Relaxed crystal structures

NaSr3IrO6 (R-3c), relaxed in r2SCAN:
{"group": "R-3c", "cell": {"a": 9.639, "c": 11.519}, "sites": [["Na", "6a", 0, 0, 0.25], ["Sr", "18e", 0.3581, 0, 0.25], ["Ir", "6b", 0, 0, 0], ["O", "36f", 0.0229, 0.1783, 0.3996]]}

Sr3InIrO6 (R-3c), relaxed in r2SCAN:
{"group": "R-3c", "cell": {"a": 9.592, "c": 11.64}, "sites": [["Sr", "18e", 0.3681, 0, 0.25], ["In", "6a", 0, 0, 0.25], ["Ir", "6b", 0, 0, 0], ["O", "36f", 0.019, 0.1733, 0.384]]}

Sr3LuIrO6 (R-3c), relaxed in r2SCAN:
{"group": "R-3c", "cell": {"a": 9.743, "c": 11.351}, "sites": [["Sr", "18e", 0.3689, 0, 0.25], ["Lu", "6a", 0, 0, 0.25], ["Ir", "6b", 0, 0, 0], ["O", "36f", 0.0211, 0.1772, 0.3848]]}
